Relaxed structures from a DFT study of Cl substituting for W at the (211) twin boundary in C11b WSi2

They can include metastable forms and reference structures, such as a clean host or a free molecule. Learned potentials proposed many of the starting structures, and made any amorphous part.

A periodic cell (ClSi108W53), relaxed in r2SCAN with the first 27 atoms held:
162
Lattice="9.3358 3.9674 0 -2.8725 7.9348 0 0 0 25.8618" pbc="T T T"
W 0.801 2.884 0
Si 3.208 4.11 0
Si 0.976 5.38 0
Si 8.158 5.38 0
W 2.955 6.852 0
Si -1.82 8.077 0
Si 5.362 8.077 0
Si 3.13 9.347 0
W 5.109 10.819 0
Si 2.856 1.69 1.214
Si 5.011 5.657 1.214
Si 7.165 9.625 1.214
W 5.042 3.079 1.57
W 0.015 7.047 1.57
W 7.197 7.046 1.57
Si 0.013 4.447 1.991
Si 7.195 4.447 1.991
Si 2.168 8.414 1.991
Si 0.013 4.447 23.871
Si 7.195 4.447 23.871
Si 2.168 8.414 23.871
W 5.042 3.079 24.292
W 0.015 7.047 24.292
W 7.197 7.046 24.292
Si 2.856 1.69 24.648
Si 5.011 5.657 24.648
Si 7.165 9.625 24.648
Si 0.032 1.906 2.436
Si 2.185 5.873 2.435
Si 4.342 9.841 2.433
W 4.291 7.282 2.942
W 2.137 3.313 2.951
W 6.448 11.25 2.953
Si 4.276 4.71 3.412
Si -0.749 8.678 3.417
Si 6.431 8.678 3.412
Si 4.306 2.174 3.846
Si 6.459 6.144 3.848
Si -0.721 6.144 3.853
W -0.73 3.573 4.329
W 6.449 3.57 4.328
W 1.425 7.538 4.332
Si 1.413 4.986 4.823
Si 8.601 4.988 4.823
Si 3.574 8.952 4.816
Si 3.584 6.412 5.236
Si 5.738 10.381 5.25
Si 1.425 2.447 5.257
W 3.579 3.842 5.748
W 5.726 7.805 5.742
W -1.442 7.814 5.768
Si -1.464 5.237 6.214
Si 5.726 5.241 6.205
Si 0.701 9.21 6.211
Si 5.723 2.704 6.676
Si 0.698 6.665 6.68
Si 7.877 6.673 6.674
W 0.685 4.104 7.143
W 7.867 4.103 7.129
W 2.852 8.064 7.137
Si 0.679 1.54 7.649
Si 2.856 5.479 7.601
Si 4.985 9.464 7.621
Si 2.833 2.948 8.09
Si -2.186 6.926 8.067
Si 5.002 6.919 8.073
W 7.119 8.327 8.541
W 5.002 4.351 8.58
W -0.024 8.338 8.586
Si 7.155 5.775 9.037
Si 2.113 9.736 8.991
Si -0.057 5.766 9.065
Si 7.166 3.24 9.446
Si 2.078 7.099 9.369
Si 0.008 3.227 9.509
W -0.036 0.671 9.918
W 2.163 4.628 9.897
W 4.269 8.602 9.972
Si 6.401 10.022 10.406
Si 2.122 2.05 10.532
Si 4.281 5.988 10.471
Si 4.292 3.508 10.934
Si 6.401 7.431 10.917
Si -0.823 7.484 10.874
W -0.919 4.868 11.265
W 6.458 4.858 11.335
Cl 2.296 8.056 11.428
Si -0.725 2.304 11.705
Si 3.943 10.368 11.749
Si 1.271 5.423 12.099
Si 3.543 2.331 12.752
Si -1.645 6.541 12.926
Si 5.565 6.496 12.926
W 1.35 1.104 12.957
W 3.622 4.974 13.034
W 5.708 8.995 12.967
Si 8.364 3.857 13.051
Si 1.459 3.604 13.607
Si 3.51 7.664 13.587
Si -0.701 2.291 14.103
Si 1.474 6.348 14.148
Si 3.543 10.198 14.084
W 6.476 4.842 14.532
W -0.694 4.852 14.502
W 1.444 8.826 14.633
Si 4.321 3.442 14.934
Si -0.705 7.455 14.943
Si 6.513 7.434 14.951
Si 2.168 2.025 15.439
Si 4.32 5.989 15.437
Si 6.451 9.987 15.378
W 0.028 0.644 15.897
W 2.172 4.608 15.884
W 4.336 8.56 15.883
Si 0.019 3.204 16.388
Si 7.218 3.205 16.356
Si 2.185 7.16 16.433
Si 7.198 5.745 16.815
Si 0.006 5.754 16.817
Si 2.174 9.723 16.853
W 5.046 4.35 17.306
W 0.018 8.313 17.325
W 7.197 8.326 17.291
Si 2.892 2.945 17.787
Si -2.136 6.915 17.776
Si 5.051 6.911 17.787
Si 0.727 1.514 18.222
Si 5.046 9.454 18.241
Si 2.896 5.479 18.256
W 0.733 4.092 18.71
W 7.91 4.088 18.706
W 2.896 8.059 18.721
Si 5.765 2.693 19.193
Si 0.732 6.657 19.189
Si 7.915 6.66 19.183
Si -1.427 5.231 19.645
Si 5.758 5.229 19.647
Si 0.727 9.197 19.652
W 3.606 3.83 20.114
W -1.426 7.799 20.112
W 5.762 7.798 20.108
Si 1.453 2.435 20.61
Si 3.611 6.403 20.617
Si 5.764 10.373 20.61
Si 1.44 4.978 21.041
Si 8.622 4.979 21.035
Si 3.597 8.947 21.044
W -0.71 3.565 21.529
W 6.473 3.566 21.533
W 1.445 7.532 21.532
Si 4.322 2.17 22.014
Si -0.706 6.138 22.01
Si 6.478 6.138 22.011
Si 4.291 4.706 22.448
Si -0.738 8.674 22.445
Si 6.445 8.675 22.446
W 2.148 3.311 22.913
W 4.303 7.279 22.914
W 6.457 11.246 22.913
Si 0.04 1.903 23.427
Si 2.195 5.87 23.43
Si 4.35 9.838 23.431

A periodic cell (ClSi108W53), relaxed in r2SCAN with the first 27 atoms held:
162
Lattice="9.3358 3.9674 0 -2.8725 7.9348 0 0 0 25.8618" pbc="T T T"
W 0.801 2.884 0
Si 3.208 4.11 0
Si 0.976 5.38 0
Si 8.158 5.38 0
W 2.955 6.852 0
Si -1.82 8.077 0
Si 5.362 8.077 0
Si 3.13 9.347 0
W 5.109 10.819 0
Si 2.856 1.69 1.214
Si 5.011 5.657 1.214
Si 7.165 9.625 1.214
W 5.042 3.079 1.57
W 0.015 7.047 1.57
W 7.197 7.046 1.57
Si 0.013 4.447 1.991
Si 7.195 4.447 1.991
Si 2.168 8.414 1.991
Si 0.013 4.447 23.871
Si 7.195 4.447 23.871
Si 2.168 8.414 23.871
W 5.042 3.079 24.292
W 0.015 7.047 24.292
W 7.197 7.046 24.292
Si 2.856 1.69 24.648
Si 5.011 5.657 24.648
Si 7.165 9.625 24.648
Si 0.039 1.906 2.437
Si 2.196 5.873 2.434
Si 4.35 9.843 2.438
W 2.15 3.316 2.95
W 4.306 7.284 2.951
W 6.457 11.25 2.952
Si 4.293 4.713 3.417
Si -0.737 8.678 3.416
Si 6.446 8.68 3.419
Si 4.325 2.178 3.851
Si -0.705 6.144 3.854
Si 6.478 6.144 3.858
W -0.71 3.571 4.335
W 6.475 3.574 4.34
W 1.447 7.539 4.328
Si 1.443 4.985 4.824
Si 8.624 4.988 4.835
Si 3.598 8.956 4.83
Si 1.456 2.444 5.251
Si 3.612 6.413 5.255
Si 5.765 10.382 5.261
W 3.609 3.844 5.751
W -1.423 7.807 5.752
W 5.763 7.811 5.762
Si -1.428 5.239 6.22
Si 5.756 5.241 6.231
Si 0.735 9.208 6.201
Si 5.765 2.707 6.684
Si 0.743 6.668 6.664
Si 7.917 6.675 6.69
W 0.732 4.1 7.146
W 2.888 8.07 7.143
W 7.919 4.11 7.175
Si 0.74 1.539 7.64
Si 2.887 5.501 7.641
Si 5.032 9.468 7.654
Si 2.907 2.969 8.062
Si -2.137 6.929 8.083
Si 5.044 6.924 8.08
W 0.032 8.337 8.524
W 5.047 4.375 8.581
W 7.202 8.34 8.583
Si 0.028 5.744 9.009
Si 2.167 9.744 9.037
Si 7.19 5.775 9.061
Si 0.053 3.227 9.537
Si 7.209 3.231 9.517
Si 2.193 7.189 9.492
W 2.187 4.628 9.941
W 4.322 8.596 9.946
W 0.038 0.673 9.982
Si 2.214 2.075 10.35
Si 4.29 6.03 10.476
Si 6.433 9.988 10.469
Si -0.557 7.377 10.784
Si 6.424 7.479 10.93
Si 4.285 3.485 10.996
W 1.429 8.823 11.302
W -0.718 4.9 11.354
W 6.454 4.859 11.354
Si 3.543 10.171 11.694
Si 1.504 6.24 11.751
Si 8.455 6.378 11.773
Cl 0.676 0.604 12.367
Si 3.05 2.416 12.921
W 3.52 5.036 12.928
Si 5.451 6.522 12.947
W 5.655 9.032 12.934
Si 7.928 3.591 13.025
Si 1.106 3.877 13.002
Si -1.656 6.444 13.014
Si 3.206 7.78 12.963
Si -0.753 2.278 14.17
Si 1.414 6.246 14.155
Si 3.469 10.154 14.195
W 6.393 4.841 14.53
W 1.387 8.803 14.536
W -0.738 4.789 14.571
Si 4.231 3.464 14.885
Si -0.782 7.457 14.939
Si 6.44 7.436 14.955
Si 2.061 2.009 15.383
Si 4.24 6.015 15.401
Si 6.415 9.99 15.405
W 2.135 4.6 15.896
W 4.294 8.576 15.913
W -0.026 0.641 15.969
Si -0.009 3.197 16.395
Si 7.172 3.211 16.374
Si 2.145 7.176 16.37
Si -0.038 5.753 16.809
Si 7.147 5.755 16.819
Si 2.113 9.719 16.815
W 4.994 4.354 17.288
W -0.02 8.313 17.307
W 7.15 8.322 17.316
Si 2.851 2.937 17.77
Si -2.168 6.9 17.793
Si 5.007 6.905 17.789
Si 0.699 1.517 18.233
Si 2.843 5.481 18.214
Si 4.998 9.452 18.218
W 0.701 4.089 18.725
W 7.873 4.09 18.722
W 2.85 8.056 18.715
Si 5.73 2.692 19.177
Si 0.703 6.657 19.18
Si 7.884 6.658 19.184
Si -1.456 5.228 19.646
Si 5.722 5.228 19.635
Si 0.699 9.197 19.641
W 3.578 3.829 20.107
W -1.449 7.797 20.117
W 5.731 7.795 20.113
Si 1.432 2.435 20.608
Si 3.584 6.402 20.603
Si 5.74 10.369 20.605
Si 1.42 4.98 21.035
Si 8.601 4.979 21.034
Si 3.572 8.946 21.031
W -0.727 3.564 21.534
W 6.453 3.564 21.531
W 1.427 7.532 21.531
Si 4.307 2.17 22.006
Si -0.72 6.137 22.009
Si 6.46 6.136 22.006
Si 4.278 4.707 22.442
Si -0.748 8.674 22.445
Si 6.432 8.674 22.445
W 2.139 3.311 22.914
W 4.292 7.277 22.913
W 6.446 11.245 22.914
Si 0.032 1.902 23.423
Si 2.186 5.87 23.422
Si 4.34 9.837 23.42

A periodic cell (ClSi108W53), relaxed in r2SCAN with the first 27 atoms held:
162
Lattice="9.3358 3.9674 0 -2.8725 7.9348 0 0 0 25.8618" pbc="T T T"
W 0.801 2.884 0
Si 3.208 4.11 0
Si 0.976 5.38 0
Si 8.158 5.38 0
W 2.955 6.852 0
Si -1.82 8.077 0
Si 5.362 8.077 0
Si 3.13 9.347 0
W 5.109 10.819 0
Si 2.856 1.69 1.214
Si 5.011 5.657 1.214
Si 7.165 9.625 1.214
W 5.042 3.079 1.57
W 0.015 7.047 1.57
W 7.197 7.046 1.57
Si 0.013 4.447 1.991
Si 7.195 4.447 1.991
Si 2.168 8.414 1.991
Si 0.013 4.447 23.871
Si 7.195 4.447 23.871
Si 2.168 8.414 23.871
W 5.042 3.079 24.292
W 0.015 7.047 24.292
W 7.197 7.046 24.292
Si 2.856 1.69 24.648
Si 5.011 5.657 24.648
Si 7.165 9.625 24.648
Si 0.034 1.904 2.446
Si 2.192 5.87 2.436
Si 4.345 9.838 2.443
W 2.139 3.309 2.948
W 4.296 7.277 2.955
W 6.453 11.245 2.957
Si 4.287 4.708 3.41
Si -0.743 8.673 3.419
Si 6.439 8.674 3.424
Si 4.318 2.171 3.851
Si -0.713 6.14 3.861
Si 6.47 6.14 3.858
W 6.468 3.565 4.335
W 1.437 7.533 4.333
W -0.717 3.57 4.35
Si 1.44 4.984 4.821
Si 8.611 4.979 4.841
Si 3.585 8.943 4.837
Si 1.447 2.433 5.255
Si 3.592 6.401 5.279
Si 5.746 10.373 5.264
W 3.608 3.828 5.726
W -1.436 7.805 5.769
W 5.739 7.802 5.76
Si -1.456 5.237 6.227
Si 5.74 5.231 6.216
Si 0.721 9.184 6.207
Si 5.748 2.686 6.693
Si 0.718 6.65 6.688
Si 7.89 6.656 6.691
W 0.707 4.094 7.137
W 7.882 4.091 7.168
W 2.861 8.038 7.177
Si 0.726 1.535 7.675
Si 2.86 5.444 7.689
Si 5.004 9.452 7.657
Si 2.918 2.95 7.979
Si -2.141 6.905 8.093
Si 5.03 6.904 8.088
W 5.045 4.355 8.582
W 0.021 8.295 8.591
W 7.147 8.33 8.567
Si 0.03 5.699 9.071
Si 7.165 5.754 9.067
Si 2.131 9.724 9.085
Si -0.112 3.23 9.437
Si 7.211 3.208 9.514
Si 2.189 7.161 9.529
W 0.018 0.638 9.955
W 4.314 8.57 9.967
Cl 2.149 3.704 10.279
Si 4.239 5.978 10.519
Si 6.42 9.982 10.475
Si 2.127 1.673 10.623
Si 6.433 7.434 10.926
Si 4.492 3.472 11.005
Si -0.68 7.296 10.969
W -0.78 4.838 11.385
W 6.516 4.855 11.38
W 1.468 8.798 11.387
Si -0.624 2.296 11.716
Si 1.548 6.111 11.654
Si 3.683 10.192 11.748
Si 3.334 2.579 12.926
Si 5.537 6.531 12.93
W 5.683 9.015 12.945
W 1.353 1.072 12.984
Si 8.297 3.829 12.978
W 3.559 5.096 13.01
Si -1.698 6.526 12.973
Si 3.277 7.779 13.028
Si 1.094 3.881 13.06
Si 1.44 6.286 14.138
Si -0.716 2.289 14.157
Si 3.593 10.224 14.156
W -0.746 4.867 14.532
W 6.457 4.863 14.522
W 1.401 8.845 14.528
Si 4.297 3.488 14.941
Si 6.447 7.459 14.947
Si -0.731 7.461 14.958
Si 2.114 2.072 15.4
Si 4.269 6.034 15.379
Si 6.415 10.005 15.4
W 0.004 0.662 15.905
W 2.152 4.63 15.89
W 4.31 8.595 15.893
Si 0.015 3.23 16.376
Si 7.198 3.232 16.37
Si 2.167 7.198 16.367
Si -0.007 5.77 16.814
Si 7.17 5.766 16.811
Si 2.143 9.736 16.811
W 5.022 4.372 17.289
W -0.005 8.34 17.296
W 7.175 8.34 17.289
Si 2.872 2.961 17.781
Si -2.154 6.925 17.785
Si 5.026 6.923 17.781
Si 0.707 1.532 18.215
Si 2.861 5.499 18.209
Si 5.014 9.466 18.212
W 0.711 4.104 18.711
W 7.892 4.103 18.71
W 2.867 8.07 18.708
Si 5.744 2.705 19.175
Si 0.718 6.672 19.177
Si 7.899 6.671 19.177
Si -1.444 5.241 19.64
Si 5.738 5.241 19.639
Si 0.712 9.209 19.64
W 3.59 3.842 20.103
W -1.437 7.809 20.105
W 5.745 7.808 20.103
Si 1.441 2.445 20.603
Si 3.595 6.412 20.601
Si 5.749 10.379 20.602
Si 1.429 4.988 21.031
Si 8.61 4.987 21.031
Si 3.583 8.955 21.029
W -0.72 3.572 21.527
W 6.461 3.572 21.526
W 1.434 7.54 21.526
Si 4.314 2.177 22.006
Si -0.714 6.144 22.006
Si 6.468 6.144 22.005
Si 4.284 4.712 22.442
Si -0.743 8.679 22.443
Si 6.438 8.679 22.443
W 2.143 3.315 22.91
W 4.297 7.282 22.909
W 6.451 11.249 22.909
Si 0.035 1.906 23.422
Si 2.19 5.873 23.421
Si 4.343 9.841 23.421

A periodic cell (ClSi108W53), relaxed in r2SCAN with the first 27 atoms held:
162
Lattice="9.3358 3.9674 0 -2.8725 7.9348 0 0 0 25.8618" pbc="T T T"
W 0.801 2.884 0
Si 3.208 4.11 0
Si 0.976 5.38 0
Si 8.158 5.38 0
W 2.955 6.852 0
Si -1.82 8.077 0
Si 5.362 8.077 0
Si 3.13 9.347 0
W 5.109 10.819 0
Si 2.856 1.69 1.214
Si 5.011 5.657 1.214
Si 7.165 9.625 1.214
W 5.042 3.079 1.57
W 0.015 7.047 1.57
W 7.197 7.046 1.57
Si 0.013 4.447 1.991
Si 7.195 4.447 1.991
Si 2.168 8.414 1.991
Si 0.013 4.447 23.871
Si 7.195 4.447 23.871
Si 2.168 8.414 23.871
W 5.042 3.079 24.292
W 0.015 7.047 24.292
W 7.197 7.046 24.292
Si 2.856 1.69 24.648
Si 5.011 5.657 24.648
Si 7.165 9.625 24.648
Si 0.036 1.907 2.438
Si 2.188 5.874 2.439
Si 4.344 9.842 2.437
W 2.142 3.317 2.947
W 4.296 7.284 2.94
W 6.452 11.253 2.944
Si 4.282 4.712 3.416
Si -0.743 8.682 3.418
Si 6.437 8.681 3.413
Si 4.312 2.177 3.852
Si -0.714 6.147 3.855
Si 6.466 6.144 3.852
W -0.721 3.575 4.324
W 6.458 3.571 4.326
W 1.43 7.54 4.322
Si 1.423 4.991 4.829
Si 8.61 4.993 4.822
Si 3.581 8.956 4.823
Si 3.593 6.413 5.246
Si 5.749 10.384 5.247
Si 1.437 2.45 5.26
W 3.589 3.845 5.749
W 5.742 7.807 5.737
W -1.437 7.818 5.757
Si -1.446 5.245 6.215
Si 5.732 5.238 6.211
Si 0.716 9.213 6.212
Si 5.73 2.701 6.696
Si 0.713 6.674 6.689
Si 7.889 6.676 6.676
W 0.699 4.111 7.136
W 7.88 4.11 7.122
W 2.865 8.069 7.113
Si 0.692 1.546 7.647
Si 2.851 5.501 7.626
Si 5.014 9.474 7.606
Si 2.85 2.945 8.089
Si -2.169 6.929 8.068
Si 5.018 6.911 8.065
W 7.16 8.336 8.534
W 5.001 4.348 8.595
W -0.024 8.348 8.559
Si 7.153 5.771 9.036
Si -0.012 5.796 9.069
Si 2.135 9.685 9.065
Si 7.197 3.237 9.444
Si 0.008 3.236 9.502
Si 2.162 7.191 9.477
W -0.043 0.679 9.935
W 2.155 4.604 9.899
W 4.343 8.611 9.868
Si 6.402 10.03 10.42
Si 2.12 2.055 10.524
Si 4.213 6.061 10.483
Si 4.269 3.515 10.938
Si 6.394 7.443 10.886
Si -0.847 7.479 10.866
W 6.432 4.838 11.328
W -0.887 4.877 11.283
Cl 1.606 7.769 11.631
Si -0.725 2.321 11.704
Si 3.694 10.218 11.656
Si 1.298 5.52 12.047
Si 3.501 2.331 12.762
Si 8.282 3.818 12.866
Si -1.689 6.539 12.925
Si 5.551 6.488 12.898
W 1.309 1.105 12.979
W 3.566 4.984 13.027
W 5.657 8.992 12.953
Si 1.396 3.609 13.593
Si 3.5 7.67 13.585
Si -0.724 2.246 14.11
Si 3.549 10.206 14.07
Si 1.478 6.298 14.233
W 6.453 4.837 14.517
W -0.699 4.853 14.498
W 1.441 8.822 14.642
Si 4.303 3.436 14.935
Si 6.491 7.432 14.933
Si -0.732 7.459 14.933
Si 2.145 2.023 15.431
Si 4.312 5.985 15.431
Si 6.427 9.985 15.373
W 0.014 0.641 15.919
W 2.161 4.593 15.901
W 4.32 8.556 15.881
Si 7.205 3.204 16.346
Si 0.005 3.196 16.387
Si 2.178 7.158 16.453
Si -0.01 5.749 16.819
Si 7.18 5.739 16.809
Si 2.16 9.722 16.851
W 5.035 4.345 17.307
W 0.006 8.307 17.323
W 7.185 8.323 17.281
Si 2.883 2.935 17.795
Si -2.148 6.91 17.779
Si 5.04 6.908 17.785
Si 0.715 1.511 18.223
Si 5.036 9.452 18.238
Si 2.887 5.472 18.259
W 0.723 4.087 18.714
W 7.898 4.085 18.707
W 2.888 8.057 18.725
Si 5.757 2.69 19.192
Si 0.723 6.652 19.191
Si 7.906 6.656 19.18
Si -1.435 5.227 19.643
Si 5.75 5.227 19.646
Si 0.719 9.192 19.653
W 3.6 3.826 20.115
W -1.433 7.795 20.111
W 5.755 7.796 20.106
Si 1.446 2.432 20.611
Si 3.606 6.401 20.618
Si 5.757 10.37 20.608
Si 1.434 4.975 21.041
Si 8.616 4.977 21.033
Si 3.593 8.946 21.046
W -0.715 3.563 21.529
W 6.469 3.564 21.534
W 1.44 7.53 21.532
Si 4.319 2.168 22.014
Si -0.71 6.136 22.01
Si 6.474 6.137 22.011
Si 4.288 4.705 22.448
Si -0.741 8.672 22.446
Si 6.442 8.674 22.445
W 2.145 3.309 22.913
W 4.301 7.278 22.913
W 6.454 11.245 22.912
Si 0.038 1.902 23.427
Si 2.193 5.869 23.431
Si 4.349 9.837 23.431

A periodic cell (ClSi108W53), relaxed in r2SCAN with the first 27 atoms held:
162
Lattice="9.3358 3.9674 0 -2.8725 7.9348 0 0 0 25.8618" pbc="T T T"
W 0.801 2.884 0
Si 3.208 4.11 0
Si 0.976 5.38 0
Si 8.158 5.38 0
W 2.955 6.852 0
Si -1.82 8.077 0
Si 5.362 8.077 0
Si 3.13 9.347 0
W 5.109 10.819 0
Si 2.856 1.69 1.214
Si 5.011 5.657 1.214
Si 7.165 9.625 1.214
W 5.042 3.079 1.57
W 0.015 7.047 1.57
W 7.197 7.046 1.57
Si 0.013 4.447 1.991
Si 7.195 4.447 1.991
Si 2.168 8.414 1.991
Si 0.013 4.447 23.871
Si 7.195 4.447 23.871
Si 2.168 8.414 23.871
W 5.042 3.079 24.292
W 0.015 7.047 24.292
W 7.197 7.046 24.292
Si 2.856 1.69 24.648
Si 5.011 5.657 24.648
Si 7.165 9.625 24.648
Si 0.044 1.91 2.439
Si 2.198 5.877 2.439
Si 4.354 9.845 2.436
W 4.309 7.288 2.948
W 2.155 3.32 2.952
W 6.466 11.257 2.954
Si 4.297 4.715 3.418
Si -0.728 8.685 3.423
Si 6.452 8.684 3.418
Si 4.329 2.182 3.857
Si 6.483 6.15 3.856
Si -0.696 6.151 3.858
W -0.701 3.58 4.334
W 6.478 3.579 4.334
W 1.45 7.545 4.33
Si 1.45 4.995 4.83
Si 8.632 4.998 4.83
Si 3.608 8.967 4.82
Si 1.463 2.456 5.262
Si 3.621 6.422 5.252
Si 5.776 10.392 5.257
W 3.619 3.851 5.759
W -1.4 7.825 5.78
W 5.776 7.819 5.755
Si 5.766 5.247 6.221
Si -1.414 5.252 6.224
Si 0.751 9.221 6.224
Si 5.768 2.713 6.711
Si 0.756 6.681 6.686
Si 7.927 6.686 6.684
W 0.742 4.118 7.15
W 7.92 4.121 7.139
W 2.902 8.079 7.121
Si 2.898 5.517 7.635
Si 5.054 9.483 7.625
Si 0.736 1.555 7.658
Si 2.907 2.963 8.082
Si -2.13 6.939 8.085
Si 5.06 6.921 8.076
W 5.051 4.366 8.603
W 0.041 8.354 8.608
W 7.214 8.356 8.582
Si 7.204 5.787 9.04
Si 0.029 5.796 9.062
Si 2.188 9.699 9.105
Si 2.239 7.22 9.423
Si 7.249 3.247 9.47
Si 0.07 3.25 9.504
W 0.022 0.695 9.938
W 2.197 4.669 9.924
W 4.385 8.619 9.889
Si 2.185 2.068 10.499
Si 4.293 6.079 10.494
Si 6.455 10.03 10.473
Si -0.811 7.496 10.887
Si 6.468 7.468 10.914
Si 4.322 3.516 10.967
W 6.5 4.864 11.321
W -0.703 4.891 11.351
Si -0.697 2.304 11.697
Si 3.698 10.242 11.691
Si 1.466 5.903 11.865
Cl 1.703 8.157 12.067
Si 3.248 2.535 12.81
Si -1.732 6.531 12.92
Si 5.553 6.466 12.875
W 1.236 1.097 12.97
Si 8.244 3.797 12.954
W 3.499 5.058 13.039
W 5.661 8.976 12.951
Si 1.034 3.737 13.128
Si 3.555 7.62 13.636
Si 3.449 10.206 14.023
Si -0.8 2.235 14.153
Si 1.359 6.178 14.234
W -0.812 4.831 14.527
W 6.387 4.826 14.531
W 1.312 8.778 14.492
Si 4.231 3.438 14.93
Si -0.815 7.435 14.932
Si 6.415 7.413 14.948
Si 2.049 2.035 15.396
Si 6.36 9.972 15.382
Si 4.254 5.969 15.457
W -0.049 0.626 15.909
W 2.116 4.585 15.917
W 4.251 8.555 15.876
Si 7.144 3.19 16.345
Si -0.042 3.194 16.378
Si 2.107 7.154 16.423
Si -0.069 5.731 16.815
Si 7.129 5.728 16.818
Si 2.106 9.702 16.814
W 4.983 4.325 17.292
W -0.041 8.306 17.277
W 7.125 8.31 17.291
Si 2.833 2.923 17.791
Si -2.198 6.897 17.779
Si 4.991 6.9 17.787
Si 0.668 1.502 18.216
Si 2.829 5.464 18.233
Si 4.989 9.441 18.241
W 0.676 4.077 18.709
W 7.856 4.074 18.703
W 2.839 8.047 18.707
Si 5.714 2.679 19.183
Si 0.683 6.647 19.182
Si 7.867 6.648 19.181
Si -1.472 5.219 19.642
Si 5.712 5.216 19.644
Si 0.684 9.183 19.643
W 3.565 3.82 20.105
W -1.462 7.79 20.099
W 5.719 7.787 20.106
Si 1.417 2.425 20.605
Si 3.575 6.393 20.611
Si 5.727 10.362 20.607
Si 1.406 4.97 21.035
Si 8.588 4.97 21.03
Si 3.563 8.937 21.038
W -0.739 3.558 21.525
W 6.443 3.558 21.526
W 1.417 7.525 21.523
Si 4.298 2.164 22.01
Si -0.728 6.132 22.009
Si 6.454 6.131 22.011
Si 4.271 4.7 22.447
Si -0.756 8.668 22.445
Si 6.426 8.668 22.446
W 2.13 3.304 22.906
W 4.285 7.272 22.908
W 6.44 11.24 22.906
Si 0.027 1.899 23.422
Si 2.182 5.866 23.424
Si 4.337 9.834 23.425

A slab (ClSi108W53), relaxed in r2SCAN with the first 27 atoms held:
162
Lattice="9.3358 3.9674 0 -2.8725 7.9348 0 0 0 38.05" pbc="T T F"
Si 0.029 4.459 16.328
Si 7.211 4.459 16.328
Si 2.183 8.426 16.328
W 5.057 3.091 16.752
W 0.03 7.058 16.752
W 7.212 7.058 16.752
Si 2.868 1.698 17.099
Si 5.023 5.665 17.099
Si 7.177 9.633 17.099
W 0.805 2.892 18.322
Si 3.208 4.113 18.301
Si 0.98 5.388 18.327
Si 8.161 5.387 18.327
W 2.959 6.859 18.322
Si -1.819 8.081 18.301
Si 5.363 8.081 18.301
Si 3.134 9.355 18.327
W 5.113 10.826 18.322
Si 2.838 1.694 19.545
Si 4.993 5.662 19.545
Si 7.147 9.629 19.545
W 5.024 3.082 19.888
W -0.003 7.05 19.888
W 7.179 7.05 19.888
Si 0.002 4.45 20.311
Si 7.183 4.449 20.311
Si 2.156 8.417 20.311
Cl 2.354 6.127 4.524
Si 1.437 5.358 6.191
Si 8.366 6.334 6.502
Si 3.618 10.277 6.652
W -0.787 4.858 7.047
W 6.449 4.81 7.053
Si 4.289 3.495 7.42
Si -0.833 7.388 7.441
Si 6.41 7.458 7.404
Si 4.338 5.984 7.831
Si 6.447 9.979 7.85
Si 2.166 2.035 7.957
W 0.021 0.686 8.359
W 2.179 4.63 8.371
W 4.321 8.602 8.382
Si 0.007 3.23 8.747
Si 7.21 3.244 8.81
Si 2.186 7.204 8.759
Si 2.118 9.715 9.103
Si 0.016 5.772 9.252
Si 7.181 5.774 9.267
W 0.029 8.322 9.741
W 5.02 4.361 9.765
W 7.181 8.33 9.776
Si 2.894 2.95 10.242
Si -2.148 6.925 10.202
Si 5.038 6.917 10.216
Si 0.726 1.543 10.646
Si 2.881 5.524 10.662
Si 5.026 9.47 10.663
W 0.73 4.11 11.153
W 7.913 4.11 11.163
W 2.896 8.069 11.167
Si 5.756 2.7 11.592
Si 0.746 6.673 11.623
Si 7.92 6.673 11.63
Si 5.757 5.247 12.096
Si -1.423 5.251 12.09
Si 0.747 9.215 12.078
W -1.411 7.819 12.546
W 3.608 3.847 12.57
W 5.769 7.814 12.571
Si 1.463 2.451 13.05
Si 3.615 6.425 13.046
Si 5.771 10.386 13.05
Si 1.447 4.995 13.475
Si 8.632 4.994 13.476
Si 3.602 8.963 13.474
W -0.696 3.581 13.982
W 6.483 3.579 13.979
W 1.452 7.547 13.985
Si 4.332 2.187 14.455
Si -0.693 6.154 14.456
Si 6.487 6.154 14.458
Si 4.301 4.722 14.892
Si -0.723 8.689 14.886
Si 6.456 8.689 14.891
W 2.159 3.325 15.372
W 4.312 7.293 15.373
W 6.47 11.26 15.369
Si 0.051 1.917 15.872
Si 2.204 5.885 15.872
Si 4.359 9.852 15.872
Si 0.023 1.909 20.77
Si 2.177 5.877 20.77
Si 4.331 9.844 20.77
W 2.13 3.317 21.281
W 4.284 7.284 21.281
W 6.438 11.251 21.281
Si 4.271 4.712 21.751
Si -0.756 8.68 21.751
Si 6.425 8.68 21.751
Si 4.302 2.175 22.185
Si -0.724 6.143 22.184
Si 6.457 6.143 22.184
W -0.732 3.571 22.657
W 6.449 3.571 22.657
W 1.422 7.538 22.657
Si 1.415 4.988 23.167
Si 8.597 4.988 23.167
Si 3.57 8.956 23.167
Si 1.431 2.443 23.589
Si 3.586 6.41 23.589
Si 5.74 10.378 23.589
W 3.58 3.841 24.088
W -1.447 7.808 24.088
W 5.735 7.808 24.088
Si -1.451 5.239 24.561
Si 5.73 5.239 24.561
Si 0.703 9.206 24.562
Si 5.731 2.698 25.028
Si 0.704 6.666 25.028
Si 7.886 6.666 25.028
W 0.701 4.099 25.479
W 7.883 4.099 25.479
W 2.856 8.067 25.479
Si 0.706 1.535 25.962
Si 2.86 5.502 25.962
Si 5.015 9.47 25.962
Si 2.862 2.952 26.434
Si -2.165 6.919 26.434
Si 5.017 6.919 26.434
W 5.015 4.355 26.9
W -0.012 8.322 26.9
W 7.17 8.322 26.9
Si -0.021 5.753 27.41
Si 7.161 5.753 27.41
Si 2.134 9.72 27.41
Si -0.021 3.21 27.859
Si 7.16 3.21 27.859
Si 2.133 7.178 27.859
W -0.02 0.646 28.268
W 2.135 4.614 28.268
W 4.289 8.581 28.268
Si 2.125 2.058 28.782
Si 4.28 6.025 28.782
Si 6.434 9.992 28.782
Si 4.304 3.452 29.322
Si -0.723 7.419 29.322
Si 6.459 7.419 29.322
W -0.747 4.877 29.694
W 6.434 4.877 29.694
W 1.407 8.845 29.694
Si -0.728 2.254 30.21
Si 1.426 6.222 30.21
Si 3.58 10.189 30.21
Si 1.368 3.743 30.64
Si 8.549 3.743 30.64
Si 3.522 7.71 30.64
W 1.395 1.1 30.996
W 3.55 5.068 30.996
W 5.704 9.035 30.996
Si 3.356 2.613 31.559
Si -1.671 6.581 31.559
Si 5.511 6.58 31.559
